Relaxed structures from a DFT study of Sn on Si's site at the C core of the basal 90° Shockley partial in SiC (P63mc)

They can include metastable forms and reference structures, such as a clean host or a free molecule. Learned potentials proposed many of the starting structures, and made any amorphous part.

The defect in the dipole's cell (C448Si447Sn, charge -2), relaxed in r2SCAN:
896
Lattice="19.5527 -20.1928 -1.5565 17.7566 20.1928 1.5522 0 0 12.3107" pbc="T T T"
C 17.571 -17.967 -0.024
Si 19.363 -17.342 -0.022
C 19.448 -15.449 -0.02
Si 15.935 -14.798 -0.018
Si 21.237 -14.82 -0.021
C 15.969 -12.911 -0.016
C 21.28 -12.917 -0.018
Si 14.205 -12.28 -0.014
Si 19.51 -12.288 -0.017
Si 24.846 -12.298 -0.021
C 14.208 -10.412 -0.013
C 19.522 -10.398 -0.014
C 24.863 -10.387 -0.015
Si 12.433 -9.798 -0.013
Si 17.744 -9.769 -0.012
Si 28.433 -9.757 -0.015
Si 23.083 -9.75 -0.014
C 12.424 -7.933 -0.017
C 17.729 -7.882 -0.01
C 23.079 -7.84 -0.01
C 28.445 -7.826 -0.009
Si 8.889 -7.333 -0.022
Si 14.183 -7.295 -0.011
Si 19.495 -7.242 -0.009
Si 24.86 -7.193 -0.009
Si 30.238 -7.206 -0.018
C 8.898 -5.481 -0.042
C 14.154 -5.431 -0.009
C 19.45 -5.356 -0.007
C 24.835 -5.282 -0.003
C 30.265 -5.287 -0.023
Si 10.673 -4.899 -0.013
Si 5.424 -4.789 -0.024
Si 15.891 -4.757 -0.003
Si 21.209 -4.706 -0.008
Si 32.086 -4.691 -0.016
Si 26.623 -4.616 0.03
C 10.702 -3.087 -0.007
C 5.501 -2.911 -0.026
C 15.805 -2.872 0.001
C 21.102 -2.812 -0.011
C 32.165 -2.785 -0.023
Si 14.015 -2.266 0.013
Si 3.79 -2.226 -0.016
Si 19.28 -2.2 -0.003
Si 24.647 -2.113 0.012
Si 30.378 -2.109 -0.033
C 13.817 -0.385 0.012
C 3.944 -0.328 -0.016
C 19.081 -0.316 -0.005
C 36.001 -0.305 -0.018
C 26.57 -2.682 0.09
Si 11.991 0.192 0.116
Si 27.168 0.539 0.37
Sn 8.832 0.147 1.15
C 8.154 -2.895 1.432
Si 25.08 0.537 1.405
C 8.82 2.287 1.441
C 20.22 -17.977 1.519
Si 22.03 -17.358 1.52
C 22.11 -15.459 1.519
C 16.801 -15.435 1.519
Si 18.579 -14.809 1.518
Si 23.911 -14.84 1.517
C 13.323 -12.888 1.525
C 18.621 -12.914 1.521
C 23.948 -12.927 1.52
Si 16.855 -12.285 1.522
Si 22.175 -12.29 1.521
C 11.55 -10.416 1.528
C 16.863 -10.405 1.525
C 22.19 -10.39 1.525
C 27.538 -10.397 1.524
Si 9.774 -9.803 1.526
Si 15.087 -9.783 1.528
Si 20.409 -9.761 1.526
Si 25.759 -9.747 1.524
C 9.773 -7.942 1.516
C 15.073 -7.907 1.529
C 20.397 -7.863 1.53
C 25.765 -7.825 1.529
Si 11.545 -7.336 1.529
Si 16.832 -7.264 1.53
Si 22.17 -7.223 1.529
Si 27.552 -7.184 1.534
C 11.539 -5.492 1.533
C 6.291 -5.416 1.512
C 16.791 -5.388 1.532
C 22.127 -5.33 1.532
C 27.561 -5.264 1.546
Si 8.07 -4.796 1.487
Si 13.276 -4.808 1.535
Si 18.538 -4.73 1.533
Si 23.897 -4.673 1.534
Si 29.389 -4.655 1.53
C 13.234 -2.952 1.545
C 2.898 -2.858 1.526
C 18.437 -2.842 1.535
C 23.785 -2.78 1.536
C 29.458 -2.758 1.529
Si 6.42 -2.256 1.486
Si 11.474 -2.343 1.539
Si 16.629 -2.227 1.549
Si 21.946 -2.174 1.534
Si 33.12 -2.175 1.52
C 11.282 -0.553 1.546
C 6.566 -0.407 1.479
C 1.33 -0.313 1.535
C 16.433 -0.346 1.543
C 21.702 -0.293 1.532
C 33.356 -0.283 1.493
Si 3.139 0.308 1.536
Si 19.897 0.323 1.544
Si 35.157 0.335 1.513
Si 29.924 0.393 1.52
C 3.333 2.204 1.531
C 19.721 2.217 1.546
Si 10.661 2.745 1.531
Si 5.159 2.814 1.522
Si 21.46 2.863 1.542
Si 31.853 2.891 1.537
C 5.231 4.718 1.528
C 10.653 4.667 1.536
C 16.048 4.692 1.547
C 21.39 4.749 1.546
C 31.917 4.776 1.538
Si 7.039 5.33 1.516
Si 12.442 5.288 1.549
Si 17.818 5.341 1.547
Si 28.421 5.457 1.546
C 12.433 7.215 1.545
C 17.789 7.242 1.545
C 7.068 7.251 1.531
C 23.115 7.285 1.548
C 28.423 7.32 1.542
Si 10.648 7.852 1.542
Si 16 7.853 1.547
Si 21.337 7.89 1.546
Si 26.648 7.918 1.548
C 10.656 9.775 1.543
C 16.004 9.755 1.545
C 21.33 9.769 1.543
C 26.644 9.777 1.541
Si 14.228 10.395 1.544
Si 19.559 10.397 1.543
Si 24.87 10.393 1.541
C 14.254 12.305 1.545
C 19.578 12.289 1.541
C 24.873 12.26 1.535
Si 16.044 12.926 1.543
Si 21.356 12.909 1.538
C 16.101 14.822 1.543
C 21.4 14.79 1.536
Si 17.899 15.451 1.541
C 18.006 17.348 1.542
Si 16.258 17.993 1.542
Si 27.664 -2.092 1.605
Si 14.57 0.227 1.609
C 14.35 2.138 1.561
C 30.079 2.287 1.554
C 24.907 2.388 1.551
Si 16.118 2.791 1.556
Si 26.658 2.992 1.6
C 26.66 4.847 1.572
Si 23.139 5.406 1.552
C 28.155 -0.239 1.734
Si 8.895 -7.322 3.049
C 8.907 -5.464 3.032
C 5.538 -2.89 3.044
Si 9.005 -2.295 3.023
Si 24.688 -2.117 3.044
C 24.416 -0.235 3.001
C 30.817 -0.25 3.01
Si 5.835 0.267 3.043
Si 32.56 0.359 3.044
Si 7.894 2.774 3.022
C 17.566 -17.965 3.055
Si 19.358 -17.34 3.055
C 19.444 -15.447 3.057
Si 15.945 -14.784 3.06
Si 21.234 -14.819 3.056
C 15.975 -12.902 3.062
C 21.278 -12.916 3.059
Si 14.207 -12.282 3.066
Si 19.508 -12.287 3.061
Si 24.848 -12.299 3.059
C 14.21 -10.414 3.067
C 19.521 -10.397 3.065
C 24.864 -10.387 3.063
Si 12.436 -9.801 3.067
Si 17.743 -9.77 3.066
Si 28.433 -9.755 3.066
Si 23.083 -9.75 3.064
C 12.429 -7.941 3.066
C 17.727 -7.882 3.07
C 23.08 -7.84 3.067
C 28.445 -7.825 3.074
Si 14.184 -7.293 3.071
Si 19.493 -7.243 3.069
Si 24.861 -7.195 3.068
Si 30.238 -7.205 3.074
C 14.157 -5.429 3.077
C 19.446 -5.357 3.073
C 24.838 -5.285 3.069
C 30.267 -5.288 3.081
Si 10.672 -4.856 3.067
Si 5.44 -4.774 3.052
Si 15.897 -4.759 3.076
Si 21.206 -4.708 3.071
Si 32.092 -4.698 3.07
Si 26.626 -4.618 3.075
C 10.691 -3.014 3.09
C 15.816 -2.893 3.085
C 21.094 -2.817 3.072
C 32.185 -2.803 3.072
C 26.578 -2.686 3.077
Si 3.816 -2.223 3.057
Si 14.024 -2.244 3.091
Si 19.273 -2.203 3.077
Si 30.415 -2.113 3.065
C 9.162 -0.456 3.086
C 13.858 -0.445 3.129
C 3.999 -0.329 3.069
C 19.06 -0.321 3.076
C 35.994 -0.302 3.063
Si 0.498 0.323 3.077
Si 17.243 0.29 3.09
Si 22.556 0.36 3.051
C 11.478 2.052 3.103
C 6.047 2.168 3.052
C 17.058 2.189 3.087
C 22.352 2.247 3.082
C 32.704 2.253 3.069
C 27.522 2.377 3.146
Si 13.355 2.65 3.096
Si 18.807 2.832 3.082
Si 24.065 2.931 3.101
Si 34.479 2.869 3.067
Si 29.272 2.998 3.089
C 13.328 4.615 3.087
C 7.926 4.689 3.057
C 18.73 4.723 3.083
C 24.026 4.803 3.101
C 29.295 4.849 3.08
Si 9.741 5.289 3.077
Si 15.117 5.289 3.086
Si 20.488 5.37 3.083
Si 25.777 5.447 3.106
Si 31.066 5.434 3.077
C 9.749 7.221 3.081
C 15.104 7.213 3.084
C 20.457 7.262 3.083
C 25.767 7.312 3.091
Si 13.322 7.847 3.084
Si 7.971 7.873 3.075
Si 18.675 7.872 3.082
Si 23.991 7.909 3.086
Si 29.308 7.917 3.081
C 13.329 9.761 3.083
C 18.672 9.763 3.081
C 23.986 9.776 3.08
Si 11.553 10.417 3.082
Si 16.897 10.393 3.081
Si 22.217 10.403 3.079
C 11.571 12.344 3.084
C 16.924 12.295 3.081
C 22.232 12.287 3.076
Si 13.37 12.948 3.082
Si 18.707 12.921 3.079
Si 24.01 12.9 3.072
C 13.416 14.85 3.081
C 18.763 14.812 3.079
Si 20.553 15.441 3.075
Si 15.227 15.465 3.081
C 15.33 17.364 3.079
Si 18.918 17.984 3.081
Si 11.008 0.133 3.193
Si 27.874 0.565 3.439
C 8.111 -2.982 4.533
Si 8.397 0.237 4.522
Si 29.967 0.539 4.467
C 20.218 -17.976 4.59
Si 22.026 -17.354 4.591
C 22.106 -15.457 4.593
C 16.797 -15.437 4.597
Si 18.577 -14.809 4.597
Si 23.908 -14.839 4.591
C 13.32 -12.895 4.604
C 18.619 -12.914 4.6
C 23.945 -12.926 4.595
Si 16.855 -12.284 4.602
Si 22.173 -12.289 4.597
C 11.551 -10.416 4.606
C 16.862 -10.404 4.606
C 22.19 -10.389 4.602
C 27.537 -10.397 4.602
Si 9.775 -9.805 4.6
Si 15.087 -9.781 4.607
Si 20.409 -9.759 4.604
Si 25.76 -9.745 4.602
C 9.774 -7.945 4.588
C 15.072 -7.904 4.611
C 20.398 -7.861 4.607
C 25.764 -7.822 4.607
Si 11.544 -7.334 4.601
Si 16.832 -7.262 4.611
Si 22.173 -7.22 4.607
Si 27.547 -7.174 4.612
C 11.536 -5.486 4.607
C 6.279 -5.439 4.589
C 16.79 -5.387 4.618
C 22.134 -5.324 4.609
C 27.539 -5.24 4.624
Si 8.054 -4.841 4.569
Si 13.271 -4.803 4.615
Si 18.537 -4.73 4.614
Si 23.909 -4.666 4.607
Si 29.343 -4.604 4.606
C 2.906 -2.854 4.598
C 13.224 -2.933 4.636
C 18.434 -2.842 4.62
C 23.819 -2.764 4.599
C 29.34 -2.63 4.601
Si 6.426 -2.27 4.587
Si 16.628 -2.223 4.62
Si 21.957 -2.172 4.604
Si 33.13 -2.176 4.601
C 6.61 -0.373 4.634
C 1.362 -0.313 4.616
C 16.442 -0.343 4.648
C 21.703 -0.293 4.581
C 33.356 -0.284 4.598
Si 14.586 0.237 4.61
Si 3.192 0.305 4.627
Si 19.895 0.323 4.605
Si 35.155 0.336 4.605
Si 25.12 0.389 4.599
C 8.748 2.128 4.579
C 14.367 2.145 4.628
C 3.354 2.198 4.617
C 19.715 2.217 4.619
C 24.955 2.286 4.632
C 30.136 2.389 4.617
Si 10.63 2.699 4.635
Si 5.189 2.792 4.615
Si 16.128 2.796 4.62
Si 21.453 2.864 4.618
Si 31.886 2.934 4.611
C 10.63 4.636 4.631
C 5.241 4.703 4.614
C 16.054 4.695 4.622
C 21.387 4.751 4.621
C 26.658 4.834 4.647
C 31.936 4.805 4.613
Si 7.048 5.322 4.607
Si 12.434 5.274 4.621
Si 17.821 5.343 4.62
Si 23.133 5.419 4.627
Si 28.421 5.447 4.629
C 7.07 7.246 4.615
C 12.427 7.207 4.621
C 17.791 7.244 4.62
C 23.111 7.294 4.623
C 28.423 7.313 4.622
Si 10.647 7.854 4.62
Si 16.002 7.854 4.618
Si 21.335 7.894 4.62
Si 26.649 7.918 4.626
C 10.657 9.777 4.621
C 16.004 9.757 4.618
C 21.33 9.773 4.617
C 26.645 9.776 4.617
Si 14.228 10.398 4.62
Si 19.56 10.4 4.618
Si 24.872 10.397 4.616
C 14.254 12.309 4.62
C 19.582 12.293 4.617
C 24.877 12.267 4.61
Si 16.045 12.928 4.619
Si 21.361 12.915 4.614
C 16.101 14.824 4.618
C 21.411 14.799 4.611
Si 17.9 15.453 4.617
C 18.007 17.351 4.619
Si 16.257 17.994 4.619
Si 11.462 -2.376 4.667
Si 27.384 -2.063 4.672
Si 26.664 2.974 4.674
C 26.897 -0.231 4.798
C 10.982 -0.574 4.989
C 9.479 -0.562 5.754
Si 8.993 -2.384 6.048
C 17.568 -17.966 6.128
Si 19.357 -17.34 6.128
C 19.444 -15.447 6.133
Si 15.935 -14.798 6.137
Si 21.232 -14.817 6.131
C 15.968 -12.91 6.14
C 21.277 -12.915 6.135
Si 14.205 -12.28 6.142
Si 19.508 -12.287 6.138
Si 24.846 -12.297 6.134
C 14.207 -10.412 6.144
C 19.521 -10.397 6.142
C 24.863 -10.386 6.14
Si 12.433 -9.798 6.146
Si 17.744 -9.769 6.144
Si 28.434 -9.753 6.141
Si 23.083 -9.749 6.141
C 12.423 -7.932 6.147
C 17.73 -7.881 6.149
C 23.08 -7.84 6.145
C 28.445 -7.824 6.146
Si 8.893 -7.348 6.125
Si 14.181 -7.289 6.15
Si 19.495 -7.242 6.147
Si 24.861 -7.193 6.146
Si 30.238 -7.204 6.137
C 8.904 -5.505 6.107
C 30.265 -5.287 6.132
Si 5.427 -4.797 6.125
Si 21.21 -4.705 6.148
Si 32.086 -4.691 6.139
C 5.51 -2.912 6.114
C 21.102 -2.812 6.147
C 32.165 -2.785 6.131
Si 3.806 -2.23 6.143
Si 30.377 -2.109 6.122
C 24.239 -0.26 6.104
C 36.007 -0.304 6.134
C 30.638 -0.217 6.073
Si 0.498 0.324 6.143
Si 22.493 0.351 6.13
Si 32.491 0.369 6.115
C 32.691 2.254 6.147
Si 7.932 2.752 6.138
Si 34.473 2.866 6.147
Si 24.004 12.887 6.148
C 14.149 -5.419 6.159
C 19.45 -5.355 6.151
C 24.835 -5.282 6.152
Si 10.665 -4.894 6.154
Si 15.889 -4.753 6.155
Si 26.623 -4.615 6.185
C 10.673 -3.074 6.184
C 15.799 -2.867 6.167
C 26.57 -2.682 6.245
Si 14.01 -2.259 6.172
Si 19.279 -2.199 6.153
Si 24.647 -2.113 6.167
C 13.802 -0.378 6.196
C 4.047 -0.336 6.193
C 19.079 -0.315 6.162
Si 5.922 0.252 6.231
Si 17.255 0.301 6.171
C 11.673 2.124 6.166
C 6.076 2.156 6.177
C 17.06 2.197 6.166
C 22.343 2.247 6.152
C 27.511 2.355 6.225
Si 13.452 2.774 6.158
Si 18.812 2.835 6.16
Si 24.06 2.936 6.154
Si 29.264 2.946 6.172
C 7.938 4.674 6.15
C 13.37 4.68 6.163
C 18.732 4.726 6.16
C 24.023 4.805 6.158
C 29.289 4.818 6.165
Si 9.746 5.293 6.163
Si 15.146 5.324 6.159
Si 20.491 5.372 6.16
Si 25.777 5.445 6.179
Si 31.059 5.422 6.155
C 9.749 7.224 6.161
C 15.117 7.232 6.161
C 20.459 7.263 6.159
C 25.766 7.311 6.167
Si 7.972 7.876 6.154
Si 13.327 7.85 6.157
Si 18.676 7.874 6.158
Si 23.991 7.909 6.162
Si 29.308 7.918 6.159
C 13.332 9.762 6.158
C 18.672 9.765 6.157
C 23.986 9.775 6.155
Si 11.556 10.414 6.16
Si 16.898 10.394 6.157
Si 22.215 10.399 6.156
C 11.577 12.334 6.162
C 16.924 12.296 6.157
C 22.227 12.281 6.153
Si 13.373 12.946 6.161
Si 18.708 12.922 6.155
C 13.422 14.847 6.162
C 18.764 14.813 6.154
Si 20.556 15.442 6.15
Si 15.231 15.464 6.158
C 15.336 17.362 6.158
Si 18.925 17.984 6.156
Si 12.007 0.222 6.265
Si 27.169 0.539 6.524
Si 9.442 0.207 7.46
Si 8.042 -4.878 7.629
C 8.076 -3.039 7.56
C 33.353 -0.283 7.644
Si 25.08 0.537 7.559
C 8.959 2.114 7.613
C 20.21 -17.977 7.667
Si 22.016 -17.352 7.666
C 22.102 -15.455 7.669
C 16.8 -15.436 7.674
Si 18.578 -14.809 7.673
Si 23.901 -14.834 7.664
C 13.324 -12.889 7.681
C 18.62 -12.914 7.676
C 23.943 -12.923 7.671
Si 16.855 -12.285 7.678
Si 22.171 -12.288 7.675
C 11.55 -10.419 7.684
C 16.862 -10.405 7.681
C 22.189 -10.388 7.68
C 27.539 -10.395 7.678
Si 9.775 -9.808 7.681
Si 15.087 -9.782 7.683
Si 20.408 -9.76 7.681
Si 25.76 -9.745 7.679
C 9.772 -7.948 7.672
C 15.074 -7.905 7.685
C 20.397 -7.862 7.685
C 25.765 -7.824 7.684
Si 11.541 -7.331 7.689
Si 16.832 -7.261 7.687
Si 22.171 -7.222 7.685
Si 27.552 -7.183 7.689
C 6.263 -5.454 7.667
C 11.526 -5.478 7.7
C 16.789 -5.38 7.692
C 22.128 -5.329 7.687
C 27.562 -5.264 7.701
Si 13.258 -4.792 7.696
Si 18.538 -4.728 7.69
Si 23.898 -4.673 7.689
Si 29.389 -4.655 7.685
C 2.893 -2.867 7.674
C 13.19 -2.907 7.715
C 18.433 -2.837 7.694
C 23.786 -2.779 7.691
C 29.458 -2.758 7.684
Si 6.382 -2.354 7.669
Si 11.417 -2.31 7.713
Si 16.628 -2.221 7.701
Si 21.948 -2.173 7.69
Si 33.119 -2.176 7.673
C 1.333 -0.314 7.682
C 16.414 -0.337 7.72
C 21.706 -0.292 7.688
Si 3.142 0.308 7.689
Si 14.586 0.274 7.741
Si 19.904 0.327 7.699
Si 35.153 0.335 7.662
Si 29.923 0.394 7.675
C 3.332 2.203 7.686
C 14.378 2.172 7.716
C 19.722 2.22 7.699
C 30.078 2.286 7.709
C 24.907 2.388 7.706
Si 5.163 2.807 7.685
Si 10.749 2.759 7.698
Si 16.145 2.812 7.706
Si 21.462 2.866 7.696
Si 31.853 2.891 7.692
C 5.231 4.713 7.685
C 10.678 4.669 7.702
C 16.06 4.708 7.702
C 21.391 4.751 7.7
C 26.66 4.847 7.727
C 31.916 4.776 7.693
Si 7.041 5.327 7.675
Si 12.462 5.309 7.702
Si 17.828 5.35 7.699
Si 23.14 5.406 7.705
Si 28.421 5.457 7.701
C 7.067 7.249 7.688
C 12.438 7.226 7.7
C 17.794 7.248 7.698
C 23.116 7.286 7.701
C 28.423 7.319 7.697
Si 10.65 7.856 7.699
Si 16.007 7.863 7.699
Si 21.338 7.89 7.698
Si 26.648 7.918 7.703
C 10.657 9.778 7.699
C 16.006 9.761 7.698
C 21.33 9.769 7.694
C 26.644 9.776 7.695
Si 14.229 10.397 7.698
Si 19.559 10.397 7.696
Si 24.869 10.39 7.694
C 14.255 12.307 7.699
C 19.578 12.289 7.694
C 24.872 12.256 7.688
Si 16.045 12.927 7.697
Si 21.356 12.907 7.691
C 16.102 14.822 7.696
C 21.402 14.789 7.688
Si 17.901 15.451 7.693
C 18.009 17.347 7.693
Si 16.261 17.993 7.694
Si 27.665 -2.092 7.76
C 11.199 -0.416 7.822
Si 26.658 2.992 7.755
C 6.733 -0.514 7.861
C 28.155 -0.239 7.89
C 8.232 -0.521 8.622
Si 8.811 -2.347 9.101
Si 7.927 2.734 9.144
C 17.565 -17.967 9.21
Si 19.356 -17.341 9.209
C 19.443 -15.448 9.212
Si 15.946 -14.786 9.216
Si 21.232 -14.818 9.21
C 15.975 -12.903 9.218
C 21.277 -12.915 9.214
Si 14.207 -12.282 9.221
Si 19.508 -12.287 9.216
Si 24.845 -12.296 9.209
C 14.209 -10.414 9.222
C 19.521 -10.397 9.22
C 24.863 -10.386 9.217
Si 12.435 -9.802 9.221
Si 17.743 -9.77 9.221
Si 28.433 -9.754 9.221
Si 23.083 -9.749 9.219
C 12.428 -7.94 9.22
C 17.729 -7.881 9.224
C 23.08 -7.84 9.223
C 28.445 -7.824 9.229
Si 8.891 -7.341 9.207
Si 14.184 -7.292 9.222
Si 19.494 -7.242 9.224
Si 24.861 -7.194 9.223
Si 30.238 -7.205 9.23
C 8.889 -5.49 9.188
C 14.152 -5.421 9.225
C 19.448 -5.356 9.228
C 24.838 -5.285 9.224
C 30.267 -5.287 9.237
Si 5.417 -4.812 9.214
Si 10.63 -4.835 9.217
Si 15.889 -4.752 9.23
Si 21.208 -4.707 9.226
Si 32.093 -4.698 9.225
Si 26.627 -4.618 9.23
C 5.493 -2.935 9.214
C 10.583 -2.946 9.233
C 15.797 -2.863 9.238
C 21.095 -2.816 9.227
C 32.185 -2.803 9.227
C 26.578 -2.686 9.232
Si 3.785 -2.242 9.216
Si 19.276 -2.2 9.232
Si 24.69 -2.117 9.199
Si 30.415 -2.113 9.221
C 3.95 -0.342 9.229
C 19.064 -0.317 9.23
C 30.817 -0.25 9.165
C 35.983 -0.303 9.21
C 24.419 -0.235 9.156
Si 0.479 0.323 9.218
Si 17.259 0.305 9.245
Si 22.56 0.362 9.205
Si 32.56 0.358 9.199
C 6.044 2.145 9.203
C 17.068 2.201 9.244
C 22.352 2.249 9.238
C 32.704 2.252 9.224
Si 18.817 2.84 9.238
Si 34.479 2.868 9.221
Si 29.272 2.997 9.245
C 7.935 4.662 9.191
C 13.369 4.679 9.244
C 18.735 4.729 9.239
C 29.296 4.848 9.235
Si 9.747 5.282 9.232
Si 15.147 5.327 9.243
Si 20.492 5.373 9.238
Si 31.066 5.433 9.233
C 9.749 7.217 9.236
C 15.117 7.235 9.239
C 20.46 7.263 9.237
C 25.767 7.312 9.246
Si 7.972 7.878 9.226
Si 13.327 7.854 9.241
Si 18.678 7.875 9.237
Si 23.991 7.907 9.24
Si 29.308 7.915 9.237
C 13.331 9.765 9.239
C 18.672 9.764 9.235
C 23.984 9.773 9.234
Si 11.553 10.419 9.238
Si 16.898 10.395 9.237
Si 22.212 10.394 9.234
C 11.571 12.346 9.239
C 16.922 12.295 9.236
C 22.221 12.273 9.231
Si 13.37 12.949 9.237
Si 18.705 12.918 9.234
Si 23.996 12.875 9.227
C 18.76 14.808 9.232
C 13.416 14.85 9.235
Si 20.548 15.433 9.228
Si 15.227 15.465 9.234
C 15.329 17.363 9.231
Si 18.915 17.981 9.231
Si 14.005 -2.254 9.252
C 13.743 -0.372 9.306
Si 5.75 0.245 9.252
C 11.661 2.12 9.271
C 27.522 2.376 9.301
Si 13.449 2.773 9.261
Si 24.066 2.932 9.256
C 24.026 4.803 9.256
Si 25.777 5.447 9.261
Si 11.87 0.211 9.388
Si 27.874 0.564 9.595
Si 8.304 0.207 10.397
Si 29.968 0.538 10.623
C 20.216 -17.977 10.746
Si 22.022 -17.354 10.745
C 22.107 -15.456 10.747
Si 23.907 -14.836 10.742
C 23.946 -12.924 10.748
Si 11.54 -7.33 10.749
C 6.257 -5.464 10.75
C 11.527 -5.477 10.741
Si 8.023 -4.874 10.719
C 8.042 -3.031 10.668
C 21.707 -0.292 10.735
C 8.758 2.09 10.684
Si 5.162 2.81 10.748
Si 7.039 5.329 10.736
C 16.799 -15.438 10.754
Si 18.579 -14.811 10.753
C 13.32 -12.895 10.76
C 18.621 -12.915 10.756
Si 16.855 -12.285 10.758
Si 22.174 -12.289 10.753
C 11.55 -10.417 10.76
C 16.863 -10.405 10.76
C 22.19 -10.389 10.757
C 27.536 -10.398 10.755
Si 9.774 -9.804 10.759
Si 15.088 -9.782 10.76
Si 20.409 -9.759 10.759
Si 25.759 -9.746 10.757
C 9.77 -7.943 10.75
C 15.074 -7.905 10.76
C 20.399 -7.861 10.762
C 25.763 -7.823 10.763
Si 16.832 -7.261 10.763
Si 22.173 -7.22 10.762
Si 27.547 -7.175 10.768
C 16.789 -5.381 10.766
C 22.135 -5.324 10.764
C 27.539 -5.24 10.78
Si 13.268 -4.81 10.765
Si 18.538 -4.729 10.767
Si 23.91 -4.666 10.762
Si 29.343 -4.604 10.762
C 2.887 -2.864 10.756
C 13.217 -2.94 10.771
C 18.433 -2.839 10.77
C 23.82 -2.764 10.754
C 29.341 -2.63 10.757
Si 11.455 -2.376 10.791
Si 6.375 -2.293 10.753
Si 16.631 -2.222 10.778
Si 21.959 -2.171 10.759
Si 33.13 -2.177 10.757
Si 27.384 -2.063 10.827
C 6.551 -0.395 10.796
C 1.315 -0.314 10.758
C 16.438 -0.338 10.78
C 33.355 -0.284 10.754
Si 3.117 0.309 10.764
Si 14.62 0.273 10.81
Si 19.902 0.326 10.758
Si 35.153 0.335 10.759
Si 25.121 0.389 10.755
C 3.33 2.203 10.756
C 14.39 2.172 10.794
C 19.717 2.219 10.776
C 24.955 2.286 10.788
C 30.136 2.389 10.773
Si 10.666 2.669 10.783
Si 16.15 2.813 10.787
Si 21.456 2.865 10.775
Si 31.887 2.934 10.767
Si 26.664 2.974 10.829
C 10.636 4.62 10.777
C 5.23 4.715 10.751
C 16.064 4.708 10.78
C 21.388 4.752 10.778
C 26.658 4.833 10.803
C 31.936 4.804 10.769
Si 12.438 5.283 10.782
Si 17.829 5.35 10.779
Si 23.134 5.419 10.783
Si 28.421 5.446 10.784
C 12.427 7.212 10.777
C 17.795 7.249 10.777
C 7.066 7.251 10.756
C 23.112 7.293 10.78
C 28.423 7.312 10.778
Si 10.646 7.856 10.774
Si 16.007 7.862 10.778
Si 21.335 7.891 10.777
Si 26.649 7.916 10.782
C 10.656 9.778 10.775
C 16.006 9.761 10.776
C 21.327 9.768 10.774
C 26.645 9.775 10.774
Si 14.229 10.399 10.777
Si 19.556 10.396 10.775
Si 24.87 10.389 10.772
C 14.253 12.309 10.776
C 19.574 12.286 10.773
C 24.871 12.256 10.766
Si 16.044 12.927 10.775
Si 21.351 12.901 10.77
C 16.099 14.822 10.773
C 21.393 14.781 10.767
Si 17.897 15.45 10.771
C 18.002 17.348 10.77
Si 16.253 17.993 10.771
C 11.06 -0.546 10.976
C 26.897 -0.231 10.954
C 9.526 -0.674 11.409
Si 9.037 -2.405 12.093
C 30.64 -0.217 12.23
Si 7.872 2.791 12.235
C 24.239 -0.26 12.26
Si 0.488 0.323 12.303
Si 5.763 0.277 12.315
Si 17.259 0.298 12.325
Si 22.493 0.351 12.286
Si 32.493 0.369 12.273
C 11.646 2.105 12.331
C 6.024 2.178 12.289
C 17.061 2.194 12.326
C 22.343 2.247 12.309
C 32.693 2.254 12.304
Si 13.433 2.763 12.33
Si 18.812 2.834 12.32
Si 24.06 2.936 12.31
Si 29.264 2.946 12.327
Si 34.475 2.865 12.304
C 7.916 4.7 12.267
C 13.363 4.672 12.319
C 18.732 4.725 12.319
C 24.023 4.804 12.314
C 29.289 4.817 12.321
Si 9.737 5.29 12.305
Si 15.14 5.319 12.318
Si 20.49 5.371 12.318
Si 25.777 5.444 12.335
Si 31.059 5.422 12.311
C 9.748 7.222 12.31
C 15.115 7.229 12.315
C 20.459 7.262 12.317
C 25.766 7.31 12.323
Si 13.325 7.847 12.317
Si 7.97 7.874 12.303
Si 18.676 7.873 12.318
Si 23.991 7.907 12.319
Si 29.308 7.918 12.314
C 13.331 9.76 12.315
C 18.671 9.763 12.316
C 23.984 9.773 12.314
Si 11.555 10.413 12.315
Si 16.897 10.392 12.317
Si 22.211 10.394 12.313
C 11.577 12.333 12.317
C 16.921 12.294 12.315
C 22.219 12.271 12.309
Si 13.373 12.945 12.317
Si 18.704 12.918 12.313
Si 23.994 12.871 12.307
C 13.422 14.846 12.318
C 18.758 14.809 12.311
Si 20.546 15.434 12.308
Si 15.23 15.464 12.314
C 15.336 17.362 12.314
Si 18.91 17.982 12.31
C 27.511 2.355 12.38
